Relaxed structures from a DFT study of Al on Ir's site at the coherent twin boundary on (111) in Ir (Fm-3m)

They can include metastable forms and reference structures, such as a clean host or a free molecule. Learned potentials proposed many of the starting structures, and made any amorphous part.

A guest at one site (AlIr191), relaxed in r2SCAN:
192
Lattice="8.1569 -4.7094 0 0 9.4187 0 0 0 35.5277" pbc="T T T"
Ir 4.078 -2.355 -0.003
Ir 6.806 -2.369 -0.003
Al 0 0 -0.003
Ir 2.703 0 -0.003
Ir 5.438 0 -0.003
Ir 1.351 2.341 -0.003
Ir 4.078 2.355 -0.003
Ir 6.806 2.369 -0.003
Ir 0 4.709 -0.003
Ir 2.719 4.709 -0.003
Ir 5.454 4.709 -0.003
Ir 1.351 7.078 -0.003
Ir 5.443 -3.143 2.21
Ir 1.356 -0.783 2.213
Ir 4.078 -0.788 2.213
Ir 6.801 -0.783 2.213
Ir 0 1.566 2.213
Ir 2.713 1.567 2.21
Ir 5.435 1.572 2.213
Ir 1.356 3.926 2.213
Ir 4.079 3.921 2.213
Ir 6.801 3.926 2.213
Ir 0 6.286 2.21
Ir 2.722 6.281 2.213
Ir 6.799 -3.926 4.438
Ir 2.723 -1.572 4.449
Ir 5.443 -1.571 4.437
Ir 1.357 0.784 4.438
Ir 4.075 0.781 4.437
Ir 6.796 0.79 4.437
Ir 0 3.145 4.449
Ir 2.713 3.138 4.437
Ir 5.433 3.137 4.449
Ir 1.361 5.5 4.437
Ir 4.082 5.49 4.437
Ir 0 7.851 4.438
Ir 4.076 -2.353 6.641
Ir 0 0 6.644
Ir 5.438 0 6.649
Ir 4.081 2.356 6.641
Ir 0 4.707 6.641
Ir 2.719 4.709 6.649
Ir 6.796 -2.355 6.651
Ir 2.719 0.001 6.651
Ir 1.36 2.354 6.651
Ir 6.798 2.354 6.651
Ir 5.438 4.71 6.651
Ir 1.359 7.063 6.651
Ir 5.438 -3.14 8.875
Ir 1.359 -0.785 8.877
Ir 4.078 -0.785 8.878
Ir 6.798 -0.785 8.878
Ir 0 1.569 8.877
Ir 2.719 1.57 8.875
Ir 5.438 1.57 8.878
Ir 1.359 3.924 8.878
Ir 4.079 3.924 8.878
Ir 6.798 3.925 8.877
Ir 0 6.279 8.875
Ir 2.719 6.28 8.878
Ir 4.078 -2.355 11.106
Ir 6.798 -2.354 11.108
Ir 0 0 11.108
Ir 2.719 -0.001 11.108
Ir 5.438 0 11.106
Ir 1.359 2.355 11.108
Ir 4.078 2.355 11.106
Ir 6.797 2.355 11.108
Ir 0 4.709 11.106
Ir 2.719 4.709 11.106
Ir 5.438 4.709 11.108
Ir 1.36 7.064 11.108
Ir 6.797 -3.924 13.316
Ir 2.719 -1.57 13.317
Ir 5.437 -1.57 13.316
Ir 1.36 0.785 13.316
Ir 4.079 0.785 13.316
Ir 6.798 0.784 13.316
Ir 0 3.14 13.317
Ir 2.719 3.14 13.316
Ir 5.437 3.139 13.317
Ir 1.359 5.494 13.316
Ir 4.078 5.495 13.316
Ir 0 7.849 13.316
Ir 5.438 -3.14 15.54
Ir 1.359 -0.785 15.54
Ir 4.078 -0.785 15.54
Ir 6.798 -0.785 15.54
Ir 0 1.57 15.54
Ir 2.719 1.57 15.54
Ir 5.438 1.57 15.54
Ir 1.359 3.925 15.54
Ir 4.078 3.924 15.54
Ir 6.797 3.924 15.54
Ir 0 6.28 15.54
Ir 2.719 6.279 15.54
Ir 4.078 -2.355 17.76
Ir 6.797 -2.355 17.76
Ir 0 0 17.76
Ir 2.719 0 17.76
Ir 5.438 0 17.76
Ir 1.36 2.355 17.76
Ir 4.078 2.355 17.76
Ir 6.797 2.355 17.76
Ir 0 4.709 17.76
Ir 2.719 4.709 17.76
Ir 5.438 4.709 17.76
Ir 1.36 7.064 17.76
Ir 6.797 -3.924 19.981
Ir 2.719 -1.57 19.981
Ir 5.438 -1.57 19.981
Ir 1.359 0.785 19.981
Ir 4.078 0.785 19.981
Ir 6.798 0.785 19.981
Ir 0 3.139 19.981
Ir 2.719 3.139 19.981
Ir 5.438 3.14 19.981
Ir 1.359 5.494 19.981
Ir 4.078 5.495 19.981
Ir 0 7.849 19.981
Ir 5.437 -3.139 22.204
Ir 1.36 -0.785 22.205
Ir 4.079 -0.785 22.205
Ir 6.798 -0.784 22.205
Ir 0 1.57 22.205
Ir 2.719 1.57 22.204
Ir 5.437 1.57 22.205
Ir 1.359 3.925 22.205
Ir 4.078 3.924 22.205
Ir 6.797 3.924 22.205
Ir 0 6.279 22.204
Ir 2.719 6.279 22.205
Ir 4.078 -2.355 24.415
Ir 6.797 -2.355 24.413
Ir 0 0 24.413
Ir 2.719 0.001 24.413
Ir 5.438 0 24.415
Ir 1.36 2.355 24.413
Ir 4.078 2.355 24.415
Ir 6.798 2.354 24.413
Ir 0 4.709 24.415
Ir 2.719 4.709 24.415
Ir 5.438 4.71 24.413
Ir 1.359 7.063 24.413
Ir 6.798 -3.925 26.644
Ir 2.719 -1.57 26.646
Ir 5.438 -1.57 26.643
Ir 1.359 0.785 26.644
Ir 4.078 0.785 26.643
Ir 6.798 0.785 26.643
Ir 0 3.139 26.646
Ir 2.719 3.139 26.643
Ir 5.438 3.14 26.646
Ir 1.359 5.495 26.643
Ir 4.079 5.495 26.643
Ir 0 7.85 26.644
Ir 4.081 -2.356 28.88
Ir 6.798 -2.354 28.87
Ir 0 0 28.877
Ir 2.719 -0.001 28.87
Ir 5.438 0 28.872
Ir 1.359 2.355 28.87
Ir 4.076 2.353 28.88
Ir 6.796 2.355 28.87
Ir 0 4.712 28.88
Ir 2.719 4.709 28.872
Ir 5.438 4.708 28.87
Ir 1.36 7.065 28.87
Ir 5.433 -3.137 31.072
Ir 1.357 -0.784 31.083
Ir 4.075 -0.781 31.084
Ir 6.796 -0.79 31.084
Ir 0 1.567 31.083
Ir 2.723 1.572 31.072
Ir 5.443 1.571 31.084
Ir 1.361 3.919 31.084
Ir 4.082 3.929 31.084
Ir 6.799 3.926 31.083
Ir 0 6.274 31.072
Ir 2.713 6.28 31.084
Ir 6.801 -3.926 33.307
Ir 2.713 -1.567 33.311
Ir 5.435 -1.572 33.307
Ir 1.356 0.783 33.307
Ir 4.078 0.788 33.307
Ir 6.801 0.783 33.307
Ir 0 3.133 33.311
Ir 2.722 3.138 33.307
Ir 5.443 3.143 33.311
Ir 1.356 5.493 33.307
Ir 4.079 5.498 33.307
Ir 0 7.853 33.307
